Relaxed structures from a DFT study of Cl at the Σ7 (21-30)[0001] symmetric tilt grain boundary in hcp Ru

They can include metastable forms and reference structures, such as a clean host or a free molecule. Learned potentials proposed many of the starting structures, and made any amorphous part.

A periodic cell (ClRu107), relaxed in r2SCAN with the first 16 atoms held:
108
Lattice="4.2623 7.1544 0 -4.2623 7.1544 0 0 0 24.4834" pbc="T T T"
Ru 1.066 2.713 0.559
Ru -1.065 4.311 0.594
Ru 1.066 9.867 0.559
Ru -1.065 11.465 0.594
Ru -3.196 7.284 0.99
Ru 1.066 7.285 0.99
Ru -1.065 8.839 1.774
Ru 3.197 8.84 1.774
Ru 1.066 2.329 22.514
Ru 1.066 9.484 22.514
Ru -1.065 6.449 23.426
Ru 3.197 6.448 23.426
Ru 1.066 4.989 23.677
Ru 1.066 12.144 23.677
Ru -1.065 8.812 23.876
Ru 3.197 8.812 23.876
Ru 1.072 4.814 2.071
Ru 1.072 11.969 2.068
Ru -1.057 6.302 2.346
Ru 3.204 6.302 2.346
Ru 1.073 2.239 3.131
Ru 1.074 9.392 3.131
Ru -1.055 3.787 3.301
Ru -1.055 10.941 3.301
Ru -3.183 6.849 3.838
Ru 1.08 6.849 3.839
Ru -1.051 8.363 4.284
Ru 3.212 8.364 4.286
Ru 1.08 4.293 4.78
Ru 1.083 11.449 4.775
Ru -1.043 5.836 5.041
Ru 3.208 5.838 5.043
Ru -3.175 8.885 5.736
Ru 1.085 8.88 5.729
Ru -1.045 3.263 5.987
Ru -1.044 10.417 5.987
Ru -3.173 6.347 6.515
Ru 1.087 6.345 6.56
Ru -1.041 7.874 6.92
Ru 3.229 7.871 6.917
Ru 1.09 10.953 7.447
Ru 1.089 3.791 7.455
Ru -1.039 5.325 7.69
Ru -1.036 12.477 7.673
Ru -3.172 8.421 8.404
Ru 1.102 8.396 8.39
Ru -1.031 2.771 8.67
Ru -1.032 9.93 8.667
Ru -3.173 5.847 9.107
Ru 1.129 5.846 9.147
Ru 3.25 7.343 9.536
Ru -1.051 7.367 9.503
Ru 1.101 3.232 10.151
Ru 1.09 10.425 10.151
Ru -1.041 4.816 10.292
Ru -1.034 11.965 10.315
Ru 1.182 7.944 11.028
Ru -3.179 7.878 11.188
Ru -1.025 2.219 11.412
Ru -1.071 9.341 11.408
Ru -3.2 5.511 11.635
Cl 0.259 6.064 11.817
Ru 1.023 9.957 12.841
Ru -1.034 11.58 12.764
Ru 1.075 2.843 12.851
Ru -1.223 4.376 12.853
Ru 3.21 7.054 13.202
Ru -1.225 7.007 13.378
Ru 1.1 5.428 13.877
Ru 0.996 12.615 14.038
Ru -1.107 2.33 14.33
Ru -1.088 9.483 14.344
Ru -3.268 8.019 14.61
Ru 1.042 7.987 14.619
Ru -1.092 4.922 15.352
Ru -1.101 12.059 15.36
Ru 1.035 3.377 15.533
Ru 1.036 10.519 15.557
Ru 3.171 7.445 16.09
Ru -1.1 7.455 16.088
Ru -3.226 5.936 16.533
Ru 1.037 5.93 16.451
Ru -1.088 2.854 17.016
Ru -1.098 10.011 17.017
Ru -3.224 8.475 17.282
Ru 1.039 8.457 17.274
Ru -1.081 5.429 17.975
Ru 3.164 5.427 17.97
Ru 1.042 3.89 18.226
Ru 1.045 11.045 18.229
Ru -1.084 7.96 18.766
Ru 3.176 7.961 18.758
Ru -3.215 6.439 19.166
Ru 1.048 6.439 19.158
Ru -1.082 3.365 19.688
Ru -1.081 10.519 19.689
Ru 1.05 1.836 19.913
Ru 1.052 8.986 19.913
Ru -1.077 5.911 20.634
Ru 3.183 5.911 20.635
Ru 1.054 4.383 20.912
Ru 1.055 11.539 20.916
Ru -1.075 8.474 21.348
Ru 3.187 8.472 21.347
Ru -3.206 6.955 21.794
Ru 1.056 6.955 21.791
Ru -1.071 3.902 22.402
Ru -1.071 11.056 22.4

A periodic cell (ClRu107), relaxed in r2SCAN with the first 16 atoms held:
108
Lattice="4.2623 7.1544 0 -4.2623 7.1544 0 0 0 24.4834" pbc="T T T"
Ru 1.066 2.713 0.559
Ru -1.065 4.311 0.594
Ru 1.066 9.867 0.559
Ru -1.065 11.465 0.594
Ru -3.196 7.284 0.99
Ru 1.066 7.285 0.99
Ru -1.065 8.839 1.774
Ru 3.197 8.84 1.774
Ru 1.066 2.329 22.514
Ru 1.066 9.484 22.514
Ru -1.065 6.449 23.426
Ru 3.197 6.448 23.426
Ru 1.066 4.989 23.677
Ru 1.066 12.144 23.677
Ru -1.065 8.812 23.876
Ru 3.197 8.812 23.876
Ru 1.068 4.806 2.067
Ru 1.066 11.962 2.065
Ru -1.063 6.293 2.333
Ru 3.197 6.292 2.335
Ru 1.068 2.218 3.124
Ru 1.067 9.37 3.123
Ru -1.063 3.769 3.294
Ru -1.063 10.923 3.295
Ru -3.194 6.826 3.82
Ru 1.068 6.827 3.827
Ru -1.062 8.339 4.283
Ru 3.201 8.34 4.276
Ru 1.07 4.268 4.764
Ru 1.068 11.422 4.762
Ru -1.061 5.808 5.018
Ru 3.198 5.808 5.023
Ru -3.191 8.844 5.737
Ru 1.068 8.848 5.732
Ru -1.064 3.228 5.976
Ru -1.057 10.384 5.978
Ru -3.19 6.316 6.494
Ru 1.066 6.311 6.507
Ru -1.056 7.824 6.915
Ru 3.197 7.83 6.896
Ru 1.072 3.753 7.429
Ru 1.065 10.907 7.435
Ru -1.057 5.279 7.647
Ru -1.053 12.444 7.663
Ru -3.181 8.348 8.344
Ru 1.059 8.342 8.393
Ru -1.053 2.71 8.655
Ru -1.068 9.871 8.667
Ru -3.175 5.785 9.063
Ru 1.067 5.767 9.086
Ru 3.175 7.307 9.523
Ru -1.052 7.322 9.623
Ru 1.097 3.235 10.131
Ru 1.054 10.37 10.126
Ru -1.024 4.746 10.225
Ru -1.062 11.918 10.254
Ru 1.059 7.923 11.271
Ru -1.093 2.332 11.425
Ru -1.069 9.346 11.448
Cl 0.159 0.356 11.529
Ru -3.061 5.435 11.553
Ru 1.061 5.537 11.614
Ru -1.043 4.517 12.826
Ru 1.053 10.11 12.828
Ru -1.051 11.676 12.781
Ru 1.085 3.005 12.873
Ru -1.008 7.071 13.26
Ru 3.078 7.06 13.414
Ru -3.193 5.547 13.997
Ru 1.052 5.473 14.027
Ru -1.064 2.424 14.335
Ru -1.072 9.573 14.308
Ru -3.194 8.069 14.642
Ru 1.049 8.083 14.631
Ru -1.078 4.971 15.389
Ru -1.058 12.142 15.366
Ru 1.066 3.434 15.587
Ru 1.053 10.599 15.562
Ru -1.067 7.522 16.093
Ru 3.189 7.527 16.114
Ru -3.198 6.006 16.534
Ru 1.058 6.002 16.529
Ru -1.073 2.909 17.034
Ru -1.064 10.065 17.034
Ru -3.2 8.523 17.295
Ru 1.06 8.526 17.292
Ru -1.069 5.472 17.994
Ru 3.193 5.472 17.987
Ru 1.064 3.937 18.244
Ru 1.062 11.093 18.242
Ru -1.068 8.002 18.766
Ru 3.192 8.003 18.776
Ru -3.2 6.474 19.179
Ru 1.063 6.476 19.179
Ru -1.069 3.4 19.697
Ru -1.068 10.555 19.695
Ru 1.065 1.869 19.919
Ru 1.063 9.025 19.92
Ru -1.067 5.935 20.654
Ru 3.195 5.934 20.652
Ru 1.064 4.406 20.927
Ru 1.063 11.56 20.929
Ru -1.067 8.494 21.35
Ru 3.196 8.494 21.351
Ru -3.198 6.973 21.804
Ru 1.064 6.973 21.804
Ru -1.066 3.908 22.406
Ru -1.066 11.062 22.407

A periodic cell (ClRu107), relaxed in r2SCAN with the first 16 atoms held:
108
Lattice="4.2623 7.1544 0 -4.2623 7.1544 0 0 0 24.4834" pbc="T T T"
Ru 1.066 2.713 0.559
Ru -1.065 4.311 0.594
Ru 1.066 9.867 0.559
Ru -1.065 11.465 0.594
Ru -3.196 7.284 0.99
Ru 1.066 7.285 0.99
Ru -1.065 8.839 1.774
Ru 3.197 8.84 1.774
Ru 1.066 2.329 22.514
Ru 1.066 9.484 22.514
Ru -1.065 6.449 23.426
Ru 3.197 6.448 23.426
Ru 1.066 4.989 23.677
Ru 1.066 12.144 23.677
Ru -1.065 8.812 23.876
Ru 3.197 8.812 23.876
Ru 1.06 4.82 2.068
Ru 1.059 11.975 2.067
Ru -1.073 6.307 2.341
Ru 3.189 6.308 2.343
Ru 1.058 2.25 3.128
Ru 1.057 9.403 3.129
Ru -1.077 3.796 3.299
Ru -1.075 10.951 3.3
Ru -3.209 6.863 3.837
Ru 1.052 6.863 3.84
Ru -1.08 8.383 4.291
Ru 3.182 8.382 4.291
Ru 1.049 4.316 4.778
Ru 1.05 11.471 4.774
Ru -1.081 5.856 5.045
Ru 3.178 5.855 5.044
Ru 1.045 1.765 5.734
Ru 1.047 8.915 5.734
Ru -1.086 3.295 5.986
Ru -1.086 10.45 5.984
Ru -3.22 6.374 6.523
Ru 1.042 6.374 6.532
Ru -1.089 7.898 6.897
Ru 3.171 7.899 6.906
Ru 1.037 3.825 7.448
Ru 1.04 10.981 7.446
Ru -1.085 5.362 7.702
Ru 3.159 5.36 7.708
Ru -3.23 8.425 8.385
Ru 1.033 8.408 8.393
Ru -1.094 2.802 8.657
Ru -1.103 9.959 8.655
Ru -3.23 5.891 9.134
Ru 1.032 5.887 9.218
Ru -1.106 7.414 9.582
Ru 3.165 7.402 9.582
Ru 1.029 3.335 10.139
Ru 1.032 10.476 10.116
Ru -1.097 4.882 10.32
Ru -1.108 12.012 10.309
Ru -3.276 7.99 11.061
Ru 1.038 7.957 11.056
Ru -1.113 2.303 11.346
Ru -1.093 9.455 11.331
Ru 0.987 12.582 11.627
Ru 1.096 5.401 11.794
Ru -1.239 6.973 12.285
Ru 3.212 7.041 12.486
Ru 1.071 2.835 12.816
Ru -1.227 4.365 12.82
Ru 1.017 9.95 12.829
Ru -1.039 11.571 12.911
Cl 0.269 6.09 13.847
Ru -3.197 5.535 14.024
Ru -1.025 2.241 14.272
Ru -1.077 9.358 14.27
Ru -3.183 7.899 14.5
Ru 1.176 7.975 14.651
Ru -1.041 4.87 15.377
Ru -1.039 12.026 15.352
Ru 1.099 3.284 15.517
Ru 1.086 10.473 15.521
Ru 3.246 7.395 16.143
Ru -1.053 7.419 16.171
Ru 1.125 5.904 16.532
Ru -3.175 5.904 16.559
Ru -1.033 2.835 17.002
Ru -1.036 9.994 17.006
Ru -3.175 8.482 17.263
Ru 1.099 8.457 17.278
Ru -1.043 5.399 17.991
Ru -1.039 12.553 18.007
Ru 1.086 3.864 18.22
Ru 1.087 11.026 18.228
Ru -1.045 7.944 18.745
Ru 3.225 7.941 18.75
Ru 1.085 6.417 19.135
Ru -3.176 6.42 19.174
Ru -1.05 3.34 19.686
Ru -1.048 10.495 19.687
Ru -3.178 8.963 19.913
Ru 1.082 8.961 19.918
Ru -1.048 5.897 20.64
Ru 3.205 5.899 20.637
Ru 1.076 4.37 20.911
Ru 1.078 11.525 20.916
Ru -1.054 8.458 21.354
Ru 3.206 8.46 21.352
Ru -3.185 6.948 21.794
Ru 1.077 6.946 21.794
Ru -1.058 3.898 22.401
Ru -1.06 11.053 22.401

A periodic cell (ClRu107), relaxed in r2SCAN with the first 16 atoms held:
108
Lattice="4.2623 7.1544 0 -4.2623 7.1544 0 0 0 24.4834" pbc="T T T"
Ru 1.066 2.713 0.559
Ru -1.065 4.311 0.594
Ru 1.066 9.867 0.559
Ru -1.065 11.465 0.594
Ru -3.196 7.284 0.99
Ru 1.066 7.285 0.99
Ru -1.065 8.839 1.774
Ru 3.197 8.84 1.774
Ru 1.066 2.329 22.514
Ru 1.066 9.484 22.514
Ru -1.065 6.449 23.426
Ru 3.197 6.448 23.426
Ru 1.066 4.989 23.677
Ru 1.066 12.144 23.677
Ru -1.065 8.812 23.876
Ru 3.197 8.812 23.876
Ru 1.066 4.816 2.062
Ru 1.066 11.971 2.062
Ru -1.065 6.302 2.331
Ru 3.197 6.302 2.333
Ru 1.066 2.238 3.122
Ru 1.066 9.393 3.122
Ru -1.065 3.788 3.294
Ru -1.065 10.942 3.293
Ru -3.195 6.85 3.822
Ru 1.067 6.851 3.822
Ru -1.065 8.367 4.278
Ru 3.198 8.366 4.277
Ru 1.069 4.301 4.762
Ru 1.066 11.455 4.762
Ru -1.064 5.84 5.021
Ru 3.199 5.84 5.025
Ru -3.195 8.89 5.722
Ru 1.068 8.888 5.722
Ru -1.064 3.269 5.964
Ru -1.063 10.421 5.971
Ru -3.195 6.354 6.504
Ru 1.066 6.352 6.506
Ru -1.065 7.878 6.908
Ru 3.201 7.879 6.895
Ru 1.069 3.795 7.423
Ru 1.066 10.949 7.427
Ru -1.064 5.329 7.656
Ru -1.059 12.482 7.663
Ru -3.192 8.405 8.382
Ru 1.066 8.405 8.374
Ru -1.063 9.935 8.648
Ru -1.064 2.775 8.655
Ru -3.193 5.849 9.104
Ru 1.074 5.842 9.091
Ru -1.065 7.368 9.527
Ru 3.193 7.353 9.492
Ru 1.087 3.291 10.121
Ru 1.058 10.439 10.121
Ru -1.049 4.813 10.247
Ru -1.063 11.998 10.286
Ru -3.162 7.873 11.1
Ru 1.001 7.855 11.1
Ru -1.082 2.264 11.301
Ru -1.069 9.397 11.421
Ru -3.148 5.451 11.624
Ru 1.038 5.524 11.625
Ru 1.086 2.909 12.831
Ru -1.059 4.454 12.799
Ru 1.074 10.001 12.829
Ru -1.056 11.661 12.824
Cl 3.651 7.615 12.888
Ru -1.086 7.01 13.249
Ru -3.149 5.441 14.028
Ru 1.032 5.488 14.029
Ru -1.07 9.518 14.307
Ru -1.088 2.359 14.377
Ru -3.186 7.992 14.624
Ru 1.016 7.965 14.632
Ru -1.056 4.893 15.391
Ru -1.063 12.075 15.388
Ru 1.073 3.377 15.57
Ru 1.059 10.524 15.569
Ru -1.072 7.47 16.082
Ru 3.19 7.436 16.192
Ru -3.188 5.94 16.537
Ru 1.062 5.939 16.544
Ru -1.068 2.851 17.028
Ru -1.069 10.021 17.029
Ru -3.191 8.477 17.294
Ru 1.055 8.477 17.297
Ru -1.067 5.429 18.001
Ru 3.198 5.425 18
Ru 1.064 3.891 18.248
Ru 1.066 11.045 18.245
Ru -1.068 7.962 18.772
Ru 3.197 7.967 18.769
Ru -3.194 6.442 19.179
Ru 1.059 6.44 19.179
Ru -1.066 3.368 19.705
Ru -1.066 10.517 19.701
Ru 1.064 1.834 19.925
Ru 1.065 8.988 19.924
Ru -1.067 5.912 20.654
Ru 3.196 5.912 20.653
Ru 1.067 4.386 20.927
Ru 1.064 11.541 20.927
Ru -1.066 8.472 21.354
Ru 3.196 8.469 21.357
Ru -3.197 6.957 21.805
Ru 1.065 6.958 21.805
Ru -1.066 3.901 22.405
Ru -1.066 11.055 22.406

A periodic cell (ClRu108), relaxed in r2SCAN with the first 16 atoms held:
109
Lattice="4.2623 7.1544 0 -4.2623 7.1544 0 0 0 24.4834" pbc="T T T"
Ru 1.066 2.713 0.559
Ru -1.065 4.311 0.594
Ru 1.066 9.867 0.559
Ru -1.065 11.465 0.594
Ru -3.196 7.284 0.99
Ru 1.066 7.285 0.99
Ru -1.065 8.839 1.774
Ru 3.197 8.84 1.774
Ru 1.066 2.329 22.514
Ru 1.066 9.484 22.514
Ru -1.065 6.449 23.426
Ru 3.197 6.448 23.426
Ru 1.066 4.989 23.677
Ru 1.066 12.144 23.677
Ru -1.065 8.812 23.876
Ru 3.197 8.812 23.876
Ru 1.065 4.82 2.05
Ru 1.065 11.974 2.051
Ru -1.067 6.303 2.32
Ru 3.196 6.304 2.319
Ru 1.065 2.245 3.109
Ru 1.064 9.399 3.109
Ru -1.068 3.794 3.278
Ru -1.067 10.948 3.278
Ru -3.199 6.857 3.803
Ru 1.064 6.856 3.803
Ru -1.067 8.37 4.261
Ru 3.194 8.374 4.258
Ru 1.064 4.309 4.739
Ru 1.063 11.463 4.741
Ru -1.069 5.845 5.003
Ru 3.194 5.845 4.999
Ru -3.2 8.899 5.692
Ru 1.061 8.901 5.692
Ru -1.068 3.279 5.945
Ru -1.069 10.433 5.936
Ru -3.2 6.361 6.481
Ru 1.059 6.362 6.479
Ru -1.068 7.879 6.861
Ru 3.19 7.883 6.861
Ru 1.059 3.809 7.399
Ru 1.06 10.964 7.398
Ru -1.071 5.339 7.643
Ru -1.07 12.499 7.641
Ru -3.202 8.406 8.307
Ru 1.061 8.406 8.316
Ru -1.073 2.783 8.618
Ru -1.068 9.93 8.612
Ru -3.182 5.873 9.086
Ru 1.038 5.872 9.088
Ru 3.192 7.36 9.434
Ru -1.08 7.384 9.48
Ru 1.046 3.3 10.059
Ru 1.068 10.456 10.078
Ru -1.068 11.95 10.194
Ru -1.079 4.828 10.252
Ru -3.308 7.936 10.963
Ru 1.152 7.964 10.968
Ru -1.093 9.448 11.27
Ru -1.059 2.324 11.353
Ru 1.149 5.365 11.586
Ru 0.99 12.594 11.613
Ru 1.08 2.88 12.83
Ru -1.113 4.54 12.83
Cl 0.27 7.162 12.847
Ru -1.912 7.26 12.842
Ru 1.086 10.062 12.83
Ru -1.046 11.582 12.803
Ru 3.288 7.002 13.275
Ru 1.173 5.373 14.059
Ru 1.003 12.56 14.054
Ru -1.053 2.4 14.339
Ru -1.08 9.5 14.389
Ru -3.27 8.02 14.732
Ru 1.155 8.043 14.708
Ru -1.058 4.892 15.422
Ru -1.053 12.012 15.449
Ru 1.062 3.353 15.615
Ru 1.078 10.505 15.603
Ru -1.062 7.443 16.193
Ru 3.206 7.441 16.169
Ru -3.182 5.94 16.564
Ru 1.061 5.934 16.564
Ru -1.058 2.853 17.056
Ru -1.057 9.986 17.058
Ru 1.078 8.459 17.346
Ru -3.193 8.46 17.355
Ru -1.061 5.419 18.019
Ru 3.203 5.425 18.016
Ru 1.073 3.887 18.265
Ru 1.068 11.04 18.265
Ru -1.06 7.951 18.796
Ru 3.2 7.951 18.807
Ru -3.194 6.434 19.199
Ru 1.072 6.434 19.198
Ru -1.061 3.36 19.72
Ru -1.062 10.516 19.727
Ru 1.07 1.826 19.948
Ru 1.067 8.982 19.946
Ru -1.063 5.905 20.67
Ru 3.2 5.906 20.67
Ru 1.069 4.384 20.944
Ru 1.069 11.538 20.942
Ru -1.062 8.462 21.37
Ru 3.198 8.467 21.371
Ru -3.195 6.955 21.819
Ru 1.068 6.954 21.818
Ru -1.064 3.897 22.414
Ru -1.064 11.051 22.414

A periodic cell (ClRu108), relaxed in r2SCAN with the first 16 atoms held:
109
Lattice="4.2623 7.1544 0 -4.2623 7.1544 0 0 0 24.4834" pbc="T T T"
Ru 1.066 2.713 0.559
Ru -1.065 4.311 0.594
Ru 1.066 9.867 0.559
Ru -1.065 11.465 0.594
Ru -3.196 7.284 0.99
Ru 1.066 7.285 0.99
Ru -1.065 8.839 1.774
Ru 3.197 8.84 1.774
Ru 1.066 2.329 22.514
Ru 1.066 9.484 22.514
Ru -1.065 6.449 23.426
Ru 3.197 6.448 23.426
Ru 1.066 4.989 23.677
Ru 1.066 12.144 23.677
Ru -1.065 8.812 23.876
Ru 3.197 8.812 23.876
Ru 1.074 4.817 2.053
Ru 1.074 11.971 2.053
Ru -1.056 6.301 2.322
Ru 3.208 6.301 2.323
Ru 1.075 2.239 3.112
Ru 1.077 9.393 3.112
Ru -1.05 3.789 3.28
Ru -1.051 10.944 3.28
Ru -3.179 6.848 3.81
Ru 1.085 6.849 3.809
Ru -1.047 8.364 4.261
Ru 3.219 8.363 4.266
Ru 1.087 4.296 4.748
Ru 1.088 11.451 4.747
Ru -1.041 5.836 5.009
Ru 3.219 5.835 5.007
Ru -3.169 8.887 5.705
Ru 1.095 8.888 5.695
Ru -1.039 3.266 5.956
Ru -1.037 10.419 5.952
Ru -3.165 6.342 6.486
Ru 1.093 6.35 6.485
Ru -1.029 7.869 6.857
Ru 3.231 7.868 6.869
Ru 1.098 3.792 7.409
Ru 1.099 10.956 7.406
Ru -1.029 12.485 7.647
Ru -1.028 5.325 7.651
Ru -3.166 8.391 8.325
Ru 1.118 8.393 8.319
Ru -1.022 2.766 8.627
Ru -1.029 9.912 8.617
Ru -3.153 5.84 9.085
Ru 1.12 5.853 9.098
Ru 3.277 7.345 9.474
Ru -1.052 7.396 9.457
Ru 1.098 3.246 10.079
Ru 1.106 10.437 10.106
Ru -1.045 4.762 10.243
Ru -1.006 11.929 10.221
Ru 1.274 8.006 10.937
Ru -3.21 7.882 11.172
Ru -0.987 2.263 11.38
Ru -1.06 9.467 11.351
Ru 1.176 5.295 11.605
Ru -3.245 5.485 11.641
Cl -0.445 6.848 11.61
Ru 1.062 9.976 12.836
Ru -1.041 11.574 12.846
Ru 1.078 2.857 12.851
Ru -1.118 4.413 12.858
Ru 3.15 7.006 13.261
Ru -1.281 6.954 13.616
Ru 1.057 5.457 14.028
Ru 0.981 12.574 14.061
Ru -1.106 2.347 14.348
Ru -1.081 9.489 14.37
Ru -3.288 8.017 14.704
Ru 1.039 7.987 14.666
Ru -1.104 4.93 15.396
Ru -1.113 12.066 15.415
Ru 1.023 3.383 15.581
Ru 1.033 10.522 15.596
Ru 3.156 7.457 16.141
Ru -1.103 7.471 16.184
Ru -3.247 5.947 16.562
Ru 1.026 5.949 16.562
Ru -1.098 2.854 17.053
Ru -1.101 10.009 17.052
Ru -3.232 8.476 17.329
Ru 1.034 8.473 17.32
Ru -1.098 5.428 18.014
Ru 3.163 5.427 18.02
Ru 1.035 3.893 18.26
Ru 1.039 11.046 18.259
Ru -1.092 7.966 18.814
Ru 3.17 7.962 18.792
Ru -3.22 6.443 19.196
Ru 1.04 6.441 19.195
Ru -1.086 3.368 19.713
Ru -1.087 10.523 19.715
Ru 1.043 1.84 19.941
Ru 1.047 8.993 19.939
Ru -1.083 5.913 20.665
Ru 3.18 5.914 20.663
Ru 1.049 4.388 20.937
Ru 1.051 11.542 20.936
Ru -1.078 8.472 21.368
Ru 3.183 8.469 21.366
Ru -3.21 6.959 21.816
Ru 1.053 6.959 21.814
Ru -1.074 3.899 22.414
Ru -1.073 11.054 22.413

A slab (ClRu107, net moment 6.4 μB), relaxed in r2SCAN with the first 16 atoms held:
108
Lattice="4.2623 7.1544 0 -4.2623 7.1544 0 0 0 36.46" pbc="T T F"
Ru 1.067 2.347 16.278
Ru 1.067 9.502 16.278
Ru -1.064 6.462 17.182
Ru 3.198 6.462 17.182
Ru 1.067 4.999 17.436
Ru 1.067 12.153 17.436
Ru -1.064 8.826 17.639
Ru 3.198 8.826 17.639
Ru 1.067 2.718 18.807
Ru -1.064 4.32 18.838
Ru 1.067 9.873 18.807
Ru -1.064 11.473 18.838
Ru -3.195 7.293 19.244
Ru 1.067 7.293 19.244
Ru -1.064 8.841 20.022
Ru 3.198 8.842 20.022
Ru -1.064 4.442 6.503
Ru -1.064 11.596 6.503
Ru 1.067 2.882 6.757
Ru 1.067 10.036 6.757
Ru -1.064 6.93 7.323
Ru 3.198 6.93 7.323
Ru -3.195 5.443 7.581
Ru 1.067 5.443 7.581
Ru -1.064 2.341 8.143
Ru -1.064 9.495 8.143
Ru -3.195 8.003 8.432
Ru 1.067 8.003 8.432
Ru -1.064 4.933 9.028
Ru -1.064 12.088 9.028
Ru 1.067 3.41 9.303
Ru 1.067 10.564 9.303
Ru -1.064 7.469 9.899
Ru 3.198 7.469 9.899
Ru -3.195 5.951 10.221
Ru 1.067 5.951 10.221
Ru -1.064 2.875 10.799
Ru -1.064 10.029 10.799
Ru -3.195 8.494 11.066
Ru 1.067 8.493 11.066
Ru -1.064 5.438 11.723
Ru 3.198 5.438 11.723
Ru 1.067 3.908 11.99
Ru 1.067 11.062 11.991
Ru -1.064 7.978 12.538
Ru 3.198 7.978 12.538
Ru -3.195 6.454 12.911
Ru 1.067 6.455 12.911
Ru -1.064 3.386 13.449
Ru -1.064 10.54 13.45
Ru 1.067 1.853 13.683
Ru 1.067 9.008 13.683
Ru -1.064 5.928 14.39
Ru 3.198 5.928 14.39
Ru 1.067 4.402 14.683
Ru 1.067 11.557 14.683
Ru -1.064 8.488 15.116
Ru 3.198 8.488 15.116
Ru -3.196 6.97 15.552
Ru 1.067 6.971 15.553
Ru -1.064 3.916 16.167
Ru -1.064 11.07 16.167
Ru 1.067 4.813 20.319
Ru 1.066 11.971 20.314
Ru -1.063 6.303 20.6
Ru 3.197 6.303 20.6
Ru 1.067 2.238 21.375
Ru 1.068 9.39 21.377
Ru -1.065 3.786 21.546
Ru -1.064 10.94 21.55
Ru -3.195 6.846 22.095
Ru 1.067 6.846 22.101
Ru -1.065 8.359 22.531
Ru 3.198 8.361 22.533
Ru 1.066 4.296 23.022
Ru 1.068 11.453 23.024
Ru -1.06 5.834 23.305
Ru 3.193 5.834 23.304
Ru -3.196 8.881 23.974
Ru 1.066 8.88 23.967
Ru -1.063 3.267 24.217
Ru -1.063 10.422 24.212
Ru -3.198 6.335 24.78
Ru 1.067 6.333 24.81
Ru -1.063 7.861 25.147
Ru 3.199 7.857 25.148
Ru 1.067 3.786 25.701
Ru 1.066 10.939 25.69
Ru -1.059 5.313 25.979
Ru -1.068 12.465 25.979
Ru -3.193 8.413 26.619
Ru 1.071 8.391 26.623
Ru -1.062 2.777 26.892
Ru -1.072 9.926 26.892
Ru -3.194 5.839 27.425
Ru 1.069 5.842 27.483
Ru -1.068 7.346 27.773
Ru 3.192 7.34 27.798
Ru 1.078 3.314 28.331
Ru 1.07 10.399 28.342
Ru -1.114 4.795 28.598
Ru -1.019 11.935 28.602
Ru -3.197 7.729 29.198
Ru 1.067 7.846 29.205
Ru -1.009 2.27 29.416
Ru -1.119 9.43 29.478
Ru -3.199 5.457 29.941
Cl 0.011 8.344 31.32

A slab (ClRu107, net moment 6.9 μB), relaxed in r2SCAN with the first 16 atoms held:
108
Lattice="4.2623 7.1544 0 -4.2623 7.1544 0 0 0 36.46" pbc="T T F"
Ru 1.067 2.347 16.278
Ru 1.067 9.502 16.278
Ru -1.064 6.462 17.182
Ru 3.198 6.462 17.182
Ru 1.067 4.999 17.436
Ru 1.067 12.153 17.436
Ru -1.064 8.826 17.639
Ru 3.198 8.826 17.639
Ru 1.067 2.718 18.807
Ru -1.064 4.32 18.838
Ru 1.067 9.873 18.807
Ru -1.064 11.473 18.838
Ru -3.195 7.293 19.244
Ru 1.067 7.293 19.244
Ru -1.064 8.841 20.022
Ru 3.198 8.842 20.022
Cl -1.064 6.272 4.932
Ru -1.064 4.451 6.463
Ru -1.064 11.597 6.509
Ru 1.049 2.882 6.763
Ru 1.085 10.036 6.763
Ru -1.064 6.941 7.276
Ru 3.198 6.931 7.335
Ru -3.213 5.435 7.599
Ru 1.084 5.435 7.599
Ru -1.064 2.336 8.145
Ru -1.064 9.505 8.135
Ru -3.188 8.003 8.431
Ru 1.06 8.003 8.431
Ru -1.064 4.939 9.011
Ru -1.064 12.085 9.034
Ru 1.06 3.409 9.306
Ru 1.074 10.563 9.306
Ru -1.064 7.474 9.893
Ru 3.198 7.465 9.905
Ru -3.188 5.95 10.218
Ru 1.059 5.95 10.218
Ru -1.064 2.877 10.795
Ru -1.064 10.027 10.793
Ru -3.193 8.491 11.066
Ru 1.065 8.491 11.066
Ru -1.064 5.441 11.716
Ru 3.198 5.441 11.72
Ru 1.067 3.908 11.989
Ru 1.067 11.062 11.989
Ru -1.064 7.981 12.547
Ru 3.198 7.977 12.539
Ru -3.193 6.454 12.912
Ru 1.065 6.454 12.912
Ru -1.064 3.388 13.448
Ru -1.064 10.541 13.449
Ru 1.066 1.856 13.683
Ru 1.068 9.01 13.683
Ru -1.064 5.928 14.393
Ru 3.198 5.929 14.389
Ru 1.067 4.403 14.682
Ru 1.067 11.558 14.683
Ru -1.064 8.489 15.112
Ru 3.198 8.49 15.116
Ru -3.197 6.971 15.552
Ru 1.068 6.971 15.552
Ru -1.064 3.916 16.167
Ru -1.064 11.07 16.167
Ru 1.067 4.814 20.319
Ru 1.067 11.97 20.315
Ru -1.063 6.303 20.6
Ru 3.197 6.303 20.6
Ru 1.067 2.236 21.374
Ru 1.067 9.39 21.373
Ru -1.065 3.786 21.545
Ru -1.063 10.94 21.545
Ru -3.196 6.846 22.093
Ru 1.067 6.845 22.101
Ru -1.063 8.362 22.533
Ru 3.197 8.362 22.533
Ru 1.067 4.295 23.023
Ru 1.067 11.45 23.026
Ru -1.06 5.835 23.304
Ru 3.194 5.834 23.304
Ru -3.195 8.882 23.975
Ru 1.067 8.88 23.974
Ru -1.063 3.266 24.219
Ru -1.065 10.421 24.219
Ru -3.195 6.336 24.781
Ru 1.067 6.333 24.808
Ru -1.066 7.857 25.145
Ru 3.199 7.857 25.145
Ru 1.067 3.786 25.698
Ru 1.067 10.944 25.684
Ru -1.062 5.309 25.974
Ru -1.066 12.464 25.974
Ru -3.195 8.412 26.619
Ru 1.067 8.389 26.625
Ru -1.062 2.778 26.895
Ru -1.066 9.932 26.895
Ru -3.196 5.838 27.429
Ru 1.067 5.837 27.479
Ru -1.069 7.335 27.787
Ru 3.202 7.335 27.787
Ru 1.067 3.327 28.329
Ru 1.067 10.392 28.363
Ru -1.111 4.789 28.605
Ru -1.017 11.943 28.605
Ru -3.196 7.732 29.209
Ru 1.067 7.879 29.163
Ru -1.002 2.253 29.423
Ru -1.127 9.407 29.423
Ru -3.195 5.45 29.944
